Relaxed structures from a DFT study of the etch step (*N)2(*NH)Si(OH) + HF(g) → (*N)(*NH)SiF(OH) + *NH (HF breaking the Si-N back bond (to *N)) on β-Si3N4(0001) with 6.0 NH2 and 6.0 NH per nm²

They can include metastable forms, forms that only their symmetry keeps from distorting, and reference structures, such as a clean host or a free molecule. Many lattices were held, and may come from another functional. Learned potentials proposed many of the starting structures, and made any amorphous part.

A slab (1 F, 45 H, 68 N, 1 O and 45 Si atoms), relaxed in r2SCAN+rVV10 with the first 60 atoms held:
160
Lattice="13.1581 0 0 -6.5791 11.3953 0 0 0 22.5" pbc="T T F"
H 10.907 0.976 6
H 6.859 1.361 6
H 1.971 1.461 6
H 4.328 4.775 6
H 0.28 5.159 6
H 8.55 5.26 6
H -2.251 8.573 6
H 6.859 8.958 6
H 1.971 9.058 6
H 4.546 1.866 6.36
H -0.657 2.727 6.36
H 9.269 3.005 6.359
H -2.033 5.664 6.36
H 5.922 6.525 6.36
H 2.689 6.803 6.359
H 4.546 9.463 6.36
H -0.657 10.323 6.36
H -3.89 10.602 6.359
N 8.772 0 7.197
Si 10.487 0.212 7.197
Si 7.731 1.379 7.197
Si 1.52 2.207 7.197
N -0.203 2.392 7.197
N 4.609 2.426 7.197
N 8.752 2.779 7.197
N 2.193 3.798 7.197
Si 3.908 4.011 7.197
Si 1.152 5.177 7.197
Si 8.099 6.006 7.197
N -1.97 6.225 7.197
N 6.376 6.191 7.197
N 2.173 6.577 7.197
N -4.386 7.597 7.197
Si -2.672 7.809 7.197
Si 7.731 8.975 7.197
Si 1.52 9.804 7.197
N -0.203 9.989 7.197
N 4.609 10.023 7.197
N -4.406 10.375 7.197
N 4.386 0 8.649
N 10.985 1.02 8.649
N 1.97 1.372 8.649
N 6.783 1.406 8.649
Si 5.059 1.591 8.649
Si -1.152 2.42 8.649
Si 9.251 3.586 8.649
N -2.193 3.799 8.649
N 4.406 4.818 8.649
N 0.203 5.205 8.649
N 8.549 5.171 8.649
Si -1.52 5.389 8.649
Si 5.427 6.218 8.649
Si 2.672 7.384 8.649
N 4.386 7.597 8.649
N -2.173 8.617 8.649
N 1.97 8.969 8.649
N 6.782 9.003 8.649
Si 5.059 9.188 8.649
Si -1.152 10.017 8.649
Si -3.908 11.183 8.649
N 8.775 0.001 10.132
Si 10.498 0.204 10.108
Si 7.743 1.392 10.101
Si 1.489 2.202 10.1
N -0.23 2.392 10.098
N 4.611 2.412 10.094
N 8.757 2.797 10.093
N 2.189 3.786 10.146
Si 3.913 3.999 10.103
Si 1.159 5.189 10.103
Si 8.086 6.008 10.1
N -1.961 6.215 10.09
N 6.363 6.189 10.09
N 2.187 6.584 10.09
N -4.383 7.598 10.129
Si -2.664 7.798 10.099
Si 7.735 8.983 10.106
Si 1.509 9.806 10.1
N -0.214 9.993 10.087
N 4.629 10.014 10.097
N -4.393 10.387 10.099
Si 2.669 7.403 11.548
Si -1.151 10.003 11.546
N 4.41 0.011 11.628
N 10.981 1.016 11.562
N 1.866 1.324 11.575
N 6.803 1.435 11.556
Si 5.091 1.598 11.551
Si -1.182 2.436 11.564
Si 9.237 3.61 11.556
N 10.952 3.817 11.635
N 4.422 4.795 11.556
N 0.219 5.241 11.556
N 8.525 5.181 11.557
Si -1.501 5.395 11.552
Si 5.422 6.206 11.552
N 4.388 7.587 11.626
N -2.158 8.6 11.551
N 1.935 8.967 11.552
N 6.802 9.013 11.564
Si 5.071 9.175 11.563
Si -3.866 11.179 11.555
H 0.485 0.368 12.227
N 4.537 2.446 12.925
N -0.147 2.555 12.921
N 8.757 2.734 12.942
N -2.01 6.249 12.938
N 6.423 6.229 12.936
N 2.187 6.536 12.936
N -0.161 10.029 12.932
N 4.447 9.985 12.923
F 6.552 11.365 12.933
Si 10.476 0.208 13.023
Si 7.728 1.373 13.023
Si 1.532 2.267 13.035
Si 3.911 4.035 13.026
Si 1.149 5.185 13.021
Si 8.117 6.018 13.02
Si -2.671 7.817 13.015
Si 7.742 8.977 13.03
Si 1.531 9.811 13.015
N -4.293 10.293 12.96
N 8.763 0.006 13.188
N 2.208 3.826 13.184
N -4.375 7.604 13.181
H -3.473 10.12 13.549
H 4.182 1.816 13.641
H 9.528 2.67 13.61
H -0.485 3.252 13.584
H -2.434 5.616 13.618
H 2.943 6.491 13.619
H 6.091 6.925 13.608
H 3.966 9.351 13.56
H -0.499 10.715 13.608
H 1.938 0.432 14.157
O 2.033 1.391 14.327
N 10.93 1.13 14.408
N 6.713 1.31 14.422
N 4.362 4.922 14.432
N 0.16 5.124 14.432
N 8.683 5.184 14.422
N -2.215 8.72 14.417
N 6.718 8.897 14.411
N 2.062 8.968 14.427
H 11.913 1.337 14.524
H 8.386 4.226 14.547
H -1.234 8.926 14.544
H 6.01 9.616 14.498
H 6.075 2.079 14.574
H 5.338 5.15 14.558
H -0.506 5.867 14.586
H 1.745 8.017 14.556
H 10.511 0.83 15.279
H 7.202 1.071 15.274
H 3.934 4.595 15.288
H 0.634 4.85 15.282
H 8.614 5.712 15.282
H -2.654 8.421 15.278
H 7.191 8.734 15.289
H 2.015 9.501 15.285

A slab (1 F, 45 H, 68 N, 1 O and 45 Si atoms), relaxed in r2SCAN+rVV10 with the first 60 atoms held:
160
Lattice="13.1581 0 0 -6.5791 11.3953 0 0 0 22.5" pbc="T T F"
H 10.907 0.976 6
H 6.859 1.361 6
H 1.971 1.461 6
H 4.328 4.775 6
H 0.28 5.159 6
H 8.55 5.26 6
H -2.251 8.573 6
H 6.859 8.958 6
H 1.971 9.058 6
H 4.546 1.866 6.36
H -0.657 2.727 6.36
H 9.269 3.005 6.359
H -2.033 5.664 6.36
H 5.922 6.525 6.36
H 2.689 6.803 6.359
H 4.546 9.463 6.36
H -0.657 10.323 6.36
H -3.89 10.602 6.359
N 8.772 0 7.197
Si 10.487 0.212 7.197
Si 7.731 1.379 7.197
Si 1.52 2.207 7.197
N -0.203 2.392 7.197
N 4.609 2.426 7.197
N 8.752 2.779 7.197
N 2.193 3.798 7.197
Si 3.908 4.011 7.197
Si 1.152 5.177 7.197
Si 8.099 6.006 7.197
N -1.97 6.225 7.197
N 6.376 6.191 7.197
N 2.173 6.577 7.197
N -4.386 7.597 7.197
Si -2.672 7.809 7.197
Si 7.731 8.975 7.197
Si 1.52 9.804 7.197
N -0.203 9.989 7.197
N 4.609 10.023 7.197
N -4.406 10.375 7.197
N 4.386 0 8.649
N 10.985 1.02 8.649
N 1.97 1.372 8.649
N 6.783 1.406 8.649
Si 5.059 1.591 8.649
Si -1.152 2.42 8.649
Si 9.251 3.586 8.649
N -2.193 3.799 8.649
N 4.406 4.818 8.649
N 0.203 5.205 8.649
N 8.549 5.171 8.649
Si -1.52 5.389 8.649
Si 5.427 6.218 8.649
Si 2.672 7.384 8.649
N 4.386 7.597 8.649
N -2.173 8.617 8.649
N 1.97 8.969 8.649
N 6.782 9.003 8.649
Si 5.059 9.188 8.649
Si -1.152 10.017 8.649
Si -3.908 11.183 8.649
Si 10.509 0.203 10.112
Si 7.748 1.384 10.097
Si 1.482 2.242 10.08
N -0.23 2.39 10.105
N 4.598 2.403 10.092
N 8.753 2.792 10.087
N 2.194 3.792 10.139
Si 3.918 4.003 10.106
Si 1.152 5.198 10.105
Si 8.075 6.003 10.105
N -1.969 6.22 10.08
N 6.35 6.186 10.1
N 2.191 6.582 10.087
N 8.77 7.593 10.132
Si -2.667 7.798 10.098
Si 7.733 8.974 10.104
Si 1.519 9.8 10.105
N -0.207 9.988 10.087
N 4.63 10.011 10.098
N -4.39 10.377 10.089
N 2.207 11.393 10.134
N 6.81 1.422 11.549
Si 5.102 1.597 11.548
Si 9.22 3.61 11.549
N 0.202 5.243 11.536
Si -1.512 5.403 11.541
Si -1.135 9.989 11.55
N 4.421 0.006 11.618
H 0.867 0.705 11.573
N 11.023 1.007 11.567
N 1.754 1.242 11.598
Si -1.198 2.466 11.581
N 10.925 3.834 11.599
N 4.394 4.783 11.567
N 8.497 5.172 11.56
Si 5.404 6.187 11.571
Si 2.672 7.381 11.559
N 4.39 7.591 11.647
N -2.158 8.597 11.55
N 1.953 8.957 11.554
N 6.808 9.039 11.567
Si 5.079 9.179 11.567
Si -3.826 11.097 11.556
N 4.539 2.425 12.909
N -0.233 2.668 12.949
N 8.761 2.719 12.93
N -2.02 6.252 12.927
N 2.188 6.465 12.913
N -0.146 10.014 12.935
N 4.553 10.044 12.935
N -4.277 10.224 12.914
Si 10.489 0.228 13.034
Si 7.735 1.357 13.018
Si 3.822 3.974 13.016
Si 1.142 5.103 12.998
Si 8.1 5.994 13.034
N 6.406 6.214 12.955
Si -2.687 7.817 13.018
Si 7.744 8.954 13.033
Si 1.552 9.797 13.018
N 2.128 3.703 13.131
N 8.769 7.575 13.189
N 2.199 11.389 13.174
Si 1.358 2.067 13.298
H -0.55 3.435 13.539
H 4.144 1.805 13.613
H 9.527 2.669 13.606
H -2.416 5.615 13.619
H 2.933 6.419 13.611
H 6.057 6.884 13.641
H 4.169 9.413 13.637
H -3.553 10.196 13.631
H -0.483 10.697 13.615
F 0.54 0.574 13.735
N 10.897 1.148 14.429
N 6.715 1.289 14.41
N 4.278 4.868 14.425
N 0.156 5.137 14.422
N 8.673 5.154 14.427
N -2.222 8.706 14.429
N 2.1 8.945 14.411
N 6.74 8.938 14.431
H 11.884 1.341 14.549
H 6.043 2.034 14.54
H 5.263 5.069 14.544
H 1.807 7.983 14.523
H -1.235 8.896 14.544
O 2.4 1.692 14.577
H 8.37 4.199 14.562
H -0.437 5.942 14.57
H 6.169 9.766 14.555
H 2.173 0.81 14.893
H 10.481 0.808 15.287
H 7.196 1.072 15.273
H 3.873 4.498 15.276
H 0.632 4.857 15.269
H 8.624 5.684 15.288
H -2.634 8.364 15.287
H 7.243 8.725 15.283
H 2.057 9.455 15.283

A slab (1 F, 45 H, 68 N, 1 O and 45 Si atoms), relaxed in r2SCAN+rVV10 with the first 60 atoms held:
160
Lattice="13.1581 0 0 -6.5791 11.3953 0 0 0 22.5" pbc="T T F"
H 10.907 0.976 6
H 6.859 1.361 6
H 1.971 1.461 6
H 4.328 4.775 6
H 0.28 5.159 6
H 8.55 5.26 6
H -2.251 8.573 6
H 6.859 8.958 6
H 1.971 9.058 6
H 4.546 1.866 6.36
H -0.657 2.727 6.36
H 9.269 3.005 6.359
H -2.033 5.664 6.36
H 5.922 6.525 6.36
H 2.689 6.803 6.359
H 4.546 9.463 6.36
H -0.657 10.323 6.36
H -3.89 10.602 6.359
N 8.772 0 7.197
Si 10.487 0.212 7.197
Si 7.731 1.379 7.197
Si 1.52 2.207 7.197
N -0.203 2.392 7.197
N 4.609 2.426 7.197
N 8.752 2.779 7.197
N 2.193 3.798 7.197
Si 3.908 4.011 7.197
Si 1.152 5.177 7.197
Si 8.099 6.006 7.197
N -1.97 6.225 7.197
N 6.376 6.191 7.197
N 2.173 6.577 7.197
N -4.386 7.597 7.197
Si -2.672 7.809 7.197
Si 7.731 8.975 7.197
Si 1.52 9.804 7.197
N -0.203 9.989 7.197
N 4.609 10.023 7.197
N -4.406 10.375 7.197
N 4.386 0 8.649
N 10.985 1.02 8.649
N 1.97 1.372 8.649
N 6.783 1.406 8.649
Si 5.059 1.591 8.649
Si -1.152 2.42 8.649
Si 9.251 3.586 8.649
N -2.193 3.799 8.649
N 4.406 4.818 8.649
N 0.203 5.205 8.649
N 8.549 5.171 8.649
Si -1.52 5.389 8.649
Si 5.427 6.218 8.649
Si 2.672 7.384 8.649
N 4.386 7.597 8.649
N -2.173 8.617 8.649
N 1.97 8.969 8.649
N 6.782 9.003 8.649
Si 5.059 9.188 8.649
Si -1.152 10.017 8.649
Si -3.908 11.183 8.649
N 8.772 0.003 10.126
Si 10.493 0.203 10.102
Si 7.739 1.391 10.101
Si 1.503 2.209 10.096
N -0.22 2.394 10.094
N 4.618 2.413 10.096
N 8.757 2.795 10.095
N 2.195 3.798 10.128
Si 3.914 3.999 10.101
Si 1.158 5.187 10.102
Si 8.084 6.005 10.102
N -1.963 6.21 10.094
N 6.359 6.19 10.096
N 2.184 6.588 10.096
N 8.77 7.595 10.128
Si -2.666 7.795 10.1
Si 7.738 8.986 10.101
Si 1.509 9.806 10.103
N -0.218 9.987 10.093
N 4.62 10.013 10.092
N -4.395 10.385 10.095
N 1.946 1.373 11.543
N 10.992 1.004 11.554
N 6.793 1.42 11.554
Si 5.076 1.577 11.551
Si -1.164 2.41 11.559
Si 9.242 3.602 11.559
N 10.961 3.798 11.648
N 4.418 4.799 11.565
N 0.215 5.203 11.553
N 8.522 5.175 11.56
Si -1.502 5.382 11.555
Si 5.416 6.215 11.557
Si 2.668 7.405 11.554
N 4.389 7.603 11.643
N -2.174 8.599 11.553
N 1.96 8.979 11.555
N 6.799 9.029 11.558
Si 5.076 9.191 11.555
Si -1.16 9.998 11.554
Si -3.911 11.201 11.551
N -2.192 11.388 11.644
N -0.161 2.419 12.943
N 4.539 2.429 12.934
N 8.747 2.725 12.94
N -2.016 6.248 12.934
N 2.164 6.521 12.916
N -0.156 10.004 12.934
N 4.567 10.054 12.938
Si 10.477 0.23 13.019
Si 7.725 1.356 13.016
Si 1.528 2.211 13.006
Si 3.877 4.001 12.999
Si 1.136 5.165 13.026
Si 8.115 6.016 13.021
N 6.412 6.236 12.951
Si -2.678 7.817 13.015
Si 7.724 8.971 13.023
Si 1.538 9.8 13.027
N -4.393 10.343 12.967
N 2.186 3.793 13.17
N -4.387 7.607 13.172
N 2.194 11.394 13.17
H 4.132 1.79 13.615
H 9.511 2.669 13.617
H -0.491 3.099 13.632
H -2.414 5.616 13.629
H 6.11 6.972 13.597
H 4.142 9.417 13.614
H -3.583 10.194 13.58
H -0.498 10.672 13.625
H 2.701 6.717 13.754
H 1.913 0.4 14.137
O 2.033 1.357 14.313
H 5.405 5.129 14.34
N 10.906 1.136 14.422
N 6.717 1.274 14.417
N 0.152 5.093 14.436
N 8.674 5.183 14.422
N -2.248 8.733 14.414
N 6.714 8.884 14.418
N 2.106 9.016 14.444
H 8.388 4.221 14.546
N 4.457 4.77 14.486
H 11.884 1.344 14.577
H 6.048 2.016 14.56
H -0.499 5.857 14.564
H -1.266 8.929 14.562
H 6.037 9.622 14.553
H 1.849 8.089 14.745
H 4.498 4.054 15.209
H 3.629 5.738 15.186
H 2.28 9.613 15.239
H 10.452 0.842 15.277
H 7.195 1.032 15.274
H 0.703 4.954 15.276
H 8.62 5.705 15.287
H -2.696 8.434 15.27
H 7.2 8.669 15.279
F 3.006 6.382 15.694

A slab (1 F, 45 H, 68 N, 1 O and 45 Si atoms), relaxed in r2SCAN+rVV10 with the first 60 atoms held:
160
Lattice="13.1581 0 0 -6.5791 11.3953 0 0 0 22.5" pbc="T T F"
H 10.907 0.976 6
H 6.859 1.361 6
H 1.971 1.461 6
H 4.328 4.775 6
H 0.28 5.159 6
H 8.55 5.26 6
H -2.251 8.573 6
H 6.859 8.958 6
H 1.971 9.058 6
H 4.546 1.866 6.36
H -0.657 2.727 6.36
H 9.269 3.005 6.359
H -2.033 5.664 6.36
H 5.922 6.525 6.36
H 2.689 6.803 6.359
H 4.546 9.463 6.36
H -0.657 10.323 6.36
H -3.89 10.602 6.359
N 8.772 0 7.197
Si 10.487 0.212 7.197
Si 7.731 1.379 7.197
Si 1.52 2.207 7.197
N -0.203 2.392 7.197
N 4.609 2.426 7.197
N 8.752 2.779 7.197
N 2.193 3.798 7.197
Si 3.908 4.011 7.197
Si 1.152 5.177 7.197
Si 8.099 6.006 7.197
N -1.97 6.225 7.197
N 6.376 6.191 7.197
N 2.173 6.577 7.197
N -4.386 7.597 7.197
Si -2.672 7.809 7.197
Si 7.731 8.975 7.197
Si 1.52 9.804 7.197
N -0.203 9.989 7.197
N 4.609 10.023 7.197
N -4.406 10.375 7.197
N 4.386 0 8.649
N 10.985 1.02 8.649
N 1.97 1.372 8.649
N 6.783 1.406 8.649
Si 5.059 1.591 8.649
Si -1.152 2.42 8.649
Si 9.251 3.586 8.649
N -2.193 3.799 8.649
N 4.406 4.818 8.649
N 0.203 5.205 8.649
N 8.549 5.171 8.649
Si -1.52 5.389 8.649
Si 5.427 6.218 8.649
Si 2.672 7.384 8.649
N 4.386 7.597 8.649
N -2.173 8.617 8.649
N 1.97 8.969 8.649
N 6.782 9.003 8.649
Si 5.059 9.188 8.649
Si -1.152 10.017 8.649
Si -3.908 11.183 8.649
N 8.772 0 10.13
Si 10.494 0.201 10.102
Si 7.738 1.391 10.102
Si 1.503 2.21 10.094
N -0.22 2.394 10.093
N 4.617 2.413 10.095
N 8.759 2.793 10.094
N 2.193 3.8 10.147
Si 3.915 3.999 10.105
Si 1.159 5.192 10.105
Si 8.084 6.006 10.101
N -1.957 6.213 10.094
N 6.359 6.188 10.094
N 2.182 6.59 10.094
N -4.387 7.597 10.129
Si -2.665 7.797 10.1
Si 7.737 8.987 10.102
Si 1.508 9.804 10.102
N -0.217 9.99 10.092
N 4.617 10.011 10.093
N -4.396 10.387 10.095
N 1.952 1.377 11.539
Si -3.906 11.201 11.55
N 4.389 0 11.646
N 10.993 1.002 11.556
N 6.794 1.422 11.556
Si 5.076 1.587 11.555
Si -1.165 2.409 11.555
Si 9.245 3.604 11.556
N -2.194 3.798 11.646
N 4.408 4.798 11.562
N 0.22 5.214 11.562
N 8.533 5.178 11.554
Si -1.503 5.383 11.555
Si 5.415 6.208 11.556
Si 2.67 7.399 11.556
N 4.388 7.599 11.644
N -2.17 8.605 11.552
N 1.952 8.97 11.555
N 6.797 9.033 11.558
Si 5.074 9.187 11.557
Si -1.158 10.005 11.553
N -0.153 2.429 12.932
N 4.544 2.447 12.933
N 8.752 2.728 12.937
N 6.431 6.238 12.927
N -2.027 6.251 12.928
N 2.187 6.509 12.932
N -0.155 10.018 12.934
N 4.559 10.05 12.937
Si 10.477 0.23 13.022
Si 7.724 1.365 13.02
Si 1.531 2.198 13.002
Si 3.914 4.032 13.038
Si 1.13 5.172 13.039
Si 8.122 6.019 13.014
Si -2.678 7.824 13.013
Si 7.721 8.969 13.023
Si 1.54 9.805 13.019
N -4.392 10.341 12.962
N 8.772 0.001 13.179
N -4.383 7.612 13.173
N 2.191 3.789 13.273
H 4.19 1.817 13.649
H 9.512 2.68 13.619
H -0.49 3.102 13.622
H -2.445 5.62 13.614
H 2.94 6.472 13.621
H 6.089 6.914 13.611
H 4.141 9.417 13.62
H -3.584 10.195 13.578
H -0.493 10.7 13.615
H 1.906 0.376 14.118
O 2.018 1.333 14.303
N 10.916 1.136 14.422
N 6.72 1.294 14.423
N 4.384 4.938 14.416
N 0.111 5.124 14.419
N 8.683 5.189 14.418
N -2.241 8.739 14.41
N 6.718 8.899 14.423
N 2.101 8.97 14.42
H 5.362 5.174 14.505
H -0.577 5.858 14.51
H -1.263 8.95 14.549
H 11.895 1.337 14.577
H 6.079 2.058 14.588
H 8.376 4.235 14.551
H 1.793 8.018 14.564
H 6.05 9.647 14.551
H 2.187 3.657 15.041
H 10.463 0.843 15.277
H 7.205 1.039 15.274
H 3.962 4.684 15.3
H 0.554 4.899 15.301
H 8.625 5.719 15.278
H -2.684 8.443 15.27
H 7.217 8.706 15.282
H 2.068 9.503 15.279
F 2.203 3.799 15.996

A slab (1 F, 45 H, 68 N, 1 O and 45 Si atoms), relaxed in r2SCAN+rVV10 with the first 60 atoms held:
160
Lattice="13.1581 0 0 -6.5791 11.3953 0 0 0 22.5" pbc="T T F"
H 10.907 0.976 6
H 6.859 1.361 6
H 1.971 1.461 6
H 4.328 4.775 6
H 0.28 5.159 6
H 8.55 5.26 6
H -2.251 8.573 6
H 6.859 8.958 6
H 1.971 9.058 6
H 4.546 1.866 6.36
H -0.657 2.727 6.36
H 9.269 3.005 6.359
H -2.033 5.664 6.36
H 5.922 6.525 6.36
H 2.689 6.803 6.359
H 4.546 9.463 6.36
H -0.657 10.323 6.36
H -3.89 10.602 6.359
N 8.772 0 7.197
Si 10.487 0.212 7.197
Si 7.731 1.379 7.197
Si 1.52 2.207 7.197
N -0.203 2.392 7.197
N 4.609 2.426 7.197
N 8.752 2.779 7.197
N 2.193 3.798 7.197
Si 3.908 4.011 7.197
Si 1.152 5.177 7.197
Si 8.099 6.006 7.197
N -1.97 6.225 7.197
N 6.376 6.191 7.197
N 2.173 6.577 7.197
N -4.386 7.597 7.197
Si -2.672 7.809 7.197
Si 7.731 8.975 7.197
Si 1.52 9.804 7.197
N -0.203 9.989 7.197
N 4.609 10.023 7.197
N -4.406 10.375 7.197
N 4.386 0 8.649
N 10.985 1.02 8.649
N 1.97 1.372 8.649
N 6.783 1.406 8.649
Si 5.059 1.591 8.649
Si -1.152 2.42 8.649
Si 9.251 3.586 8.649
N -2.193 3.799 8.649
N 4.406 4.818 8.649
N 0.203 5.205 8.649
N 8.549 5.171 8.649
Si -1.52 5.389 8.649
Si 5.427 6.218 8.649
Si 2.672 7.384 8.649
N 4.386 7.597 8.649
N -2.173 8.617 8.649
N 1.97 8.969 8.649
N 6.782 9.003 8.649
Si 5.059 9.188 8.649
Si -1.152 10.017 8.649
Si -3.908 11.183 8.649
N 8.772 0.001 10.13
Si 10.494 0.2 10.102
Si 7.739 1.39 10.102
Si 1.507 2.212 10.096
N -0.217 2.392 10.095
N 4.617 2.416 10.093
N 8.762 2.792 10.094
Si 3.915 4 10.102
Si 1.158 5.194 10.103
Si 8.086 6.005 10.101
N -1.958 6.212 10.093
N 6.359 6.183 10.093
N 2.18 6.592 10.094
N -4.385 7.595 10.125
Si -2.665 7.798 10.103
Si 7.736 8.982 10.101
Si 1.504 9.806 10.102
N -0.22 9.991 10.095
N 4.617 10.01 10.093
N -4.403 10.389 10.094
N 2.193 3.804 10.151
N 1.974 1.391 11.546
Si 5.075 1.584 11.55
N 6.79 8.993 11.546
N 4.385 0.003 11.645
N 10.993 1.002 11.556
N 6.794 1.422 11.555
Si -1.163 2.406 11.558
Si 9.247 3.601 11.556
N 4.406 4.804 11.559
N 0.216 5.215 11.559
N 8.533 5.173 11.553
Si -1.511 5.388 11.557
Si 5.418 6.213 11.554
Si 2.668 7.405 11.554
N 4.384 7.597 11.644
N -2.173 8.605 11.552
N 1.951 8.974 11.555
Si 5.077 9.184 11.553
Si -1.167 10.006 11.557
Si -3.913 11.193 11.553
N -2.19 3.797 11.651
N -0.146 2.422 12.939
N 4.549 2.454 12.927
N 8.754 2.723 12.936
N 6.426 6.226 12.931
N -2.032 6.262 12.924
N 2.181 6.519 12.931
N -0.157 10.013 12.934
N 4.564 10.049 12.932
N -4.452 10.334 12.91
Si 10.478 0.224 13.02
Si 7.723 1.362 13.018
Si 1.535 2.182 13.002
Si 3.926 4.039 13.029
Si 1.12 5.19 13.03
Si 8.122 6.013 13.015
Si -2.689 7.843 13.024
Si 7.714 8.963 13.017
Si 1.535 9.805 13.02
N 8.771 -0.001 13.18
N 8.767 7.603 13.175
N 2.19 3.803 13.286
H 4.223 1.816 13.648
H 9.511 2.678 13.619
H -0.484 3.103 13.622
H -2.449 5.631 13.611
H 2.93 6.486 13.624
H 6.097 6.921 13.605
H 4.167 9.415 13.625
H -0.52 10.655 13.638
H -3.943 10.578 13.753
O 2.045 1.31 14.304
N 10.919 1.13 14.422
N 6.723 1.306 14.427
N 4.383 4.935 14.42
N 0.109 5.13 14.416
N 8.681 5.177 14.418
N -2.227 8.706 14.439
N 6.716 8.884 14.424
N 2.095 8.972 14.425
H 5.356 5.195 14.494
H -0.59 5.853 14.506
H 11.903 1.309 14.574
H 6.109 2.091 14.595
H 8.372 4.224 14.554
H 1.775 8.026 14.577
H -1.245 8.868 14.606
H 6.087 9.661 14.579
H 2.189 3.731 14.793
H 2.097 1.838 15.115
H 10.468 0.828 15.276
H 7.215 1.047 15.273
H 3.992 4.64 15.305
H 0.541 4.893 15.299
H 8.632 5.71 15.277
H -2.713 8.44 15.285
H 7.225 8.661 15.27
H 2.067 9.513 15.279
F 2.189 3.585 15.812

A slab (1 F, 45 H, 68 N, 1 O and 45 Si atoms), relaxed in r2SCAN+rVV10 with the first 60 atoms held:
160
Lattice="13.1581 0 0 -6.5791 11.3953 0 0 0 22.5" pbc="T T F"
H 10.907 0.976 6
H 6.859 1.361 6
H 1.971 1.461 6
H 4.328 4.775 6
H 0.28 5.159 6
H 8.55 5.26 6
H -2.251 8.573 6
H 6.859 8.958 6
H 1.971 9.058 6
H 4.546 1.866 6.36
H -0.657 2.727 6.36
H 9.269 3.005 6.359
H -2.033 5.664 6.36
H 5.922 6.525 6.36
H 2.689 6.803 6.359
H 4.546 9.463 6.36
H -0.657 10.323 6.36
H -3.89 10.602 6.359
N 8.772 0 7.197
Si 10.487 0.212 7.197
Si 7.731 1.379 7.197
Si 1.52 2.207 7.197
N -0.203 2.392 7.197
N 4.609 2.426 7.197
N 8.752 2.779 7.197
N 2.193 3.798 7.197
Si 3.908 4.011 7.197
Si 1.152 5.177 7.197
Si 8.099 6.006 7.197
N -1.97 6.225 7.197
N 6.376 6.191 7.197
N 2.173 6.577 7.197
N -4.386 7.597 7.197
Si -2.672 7.809 7.197
Si 7.731 8.975 7.197
Si 1.52 9.804 7.197
N -0.203 9.989 7.197
N 4.609 10.023 7.197
N -4.406 10.375 7.197
N 4.386 0 8.649
N 10.985 1.02 8.649
N 1.97 1.372 8.649
N 6.783 1.406 8.649
Si 5.059 1.591 8.649
Si -1.152 2.42 8.649
Si 9.251 3.586 8.649
N -2.193 3.799 8.649
N 4.406 4.818 8.649
N 0.203 5.205 8.649
N 8.549 5.171 8.649
Si -1.52 5.389 8.649
Si 5.427 6.218 8.649
Si 2.672 7.384 8.649
N 4.386 7.597 8.649
N -2.173 8.617 8.649
N 1.97 8.969 8.649
N 6.782 9.003 8.649
Si 5.059 9.188 8.649
Si -1.152 10.017 8.649
Si -3.908 11.183 8.649
N 8.772 0.001 10.127
Si 10.493 0.201 10.104
Si 7.74 1.391 10.101
Si 1.503 2.212 10.089
N -0.22 2.392 10.094
N 4.617 2.413 10.095
N 8.758 2.796 10.095
N 2.193 3.799 10.129
Si 3.914 4 10.103
Si 1.159 5.191 10.103
Si 8.084 6.006 10.102
N -1.96 6.213 10.095
N 6.358 6.191 10.096
N 2.183 6.591 10.095
N 8.771 7.597 10.129
Si -2.666 7.796 10.1
Si 7.736 8.985 10.102
Si 1.509 9.805 10.101
N -0.217 9.988 10.092
N 4.619 10.01 10.095
N -4.393 10.383 10.095
N 1.954 1.371 11.533
Si -3.901 11.198 11.544
N 10.986 1.004 11.556
N 6.796 1.42 11.555
Si 5.079 1.588 11.554
Si -1.169 2.408 11.555
Si 9.244 3.607 11.558
N -2.195 3.8 11.647
N 4.409 4.798 11.561
N 0.218 5.215 11.556
N 8.533 5.182 11.557
Si -1.5 5.384 11.558
Si 5.414 6.206 11.56
Si 2.667 7.399 11.559
N -2.174 8.607 11.553
N 1.955 8.974 11.555
N 6.799 9.035 11.561
Si 5.073 9.189 11.56
Si -1.156 10.004 11.554
N -2.187 11.394 11.647
N 4.387 7.599 11.651
N -0.159 2.407 12.93
N 4.553 2.45 12.934
N 8.748 2.734 12.94
N 6.424 6.226 12.938
N -2.01 6.256 12.936
N 2.168 6.518 12.935
N -0.153 10.017 12.935
N 4.568 10.058 12.94
Si 10.483 0.237 13.032
Si 7.727 1.365 13.017
Si 1.528 2.222 12.972
Si 3.892 4.024 13.027
Si 1.136 5.159 13.032
Si 8.119 6.021 13.018
Si -2.675 7.822 13.014
Si 7.72 8.974 13.028
Si 1.544 9.808 13.019
N -4.39 10.357 12.976
N 8.774 0.004 13.175
N 2.188 3.787 13.18
N -4.383 7.617 13.173
H 9.511 2.68 13.617
H -0.513 3.042 13.646
H -2.408 5.624 13.632
H 2.913 6.489 13.633
H 6.079 6.898 13.626
H 4.159 9.426 13.63
H -3.568 10.175 13.565
H -0.491 10.698 13.615
H 4.237 1.819 13.665
H 1.919 0.345 14.022
O 1.983 1.306 14.288
N 10.886 1.139 14.44
N 6.723 1.295 14.425
N 4.328 4.918 14.432
N 0.15 5.075 14.431
N 8.688 5.197 14.423
N -2.248 8.747 14.409
N 6.724 8.909 14.432
N 2.104 8.976 14.422
H -1.269 8.958 14.549
H 6.106 2.078 14.596
H 8.391 4.239 14.556
H 5.305 5.133 14.577
H -0.512 5.805 14.641
H 1.785 8.029 14.575
H 6.062 9.662 14.567
H 11.841 1.343 14.704
H 10.346 0.891 15.259
H 7.216 1.035 15.269
H 0.529 4.631 15.255
H 3.875 4.619 15.286
H 8.634 5.726 15.283
H -2.691 8.45 15.269
H 7.228 8.713 15.287
H 2.087 9.516 15.277
H 1.02 1.631 15.446
F 0.333 1.898 16.076
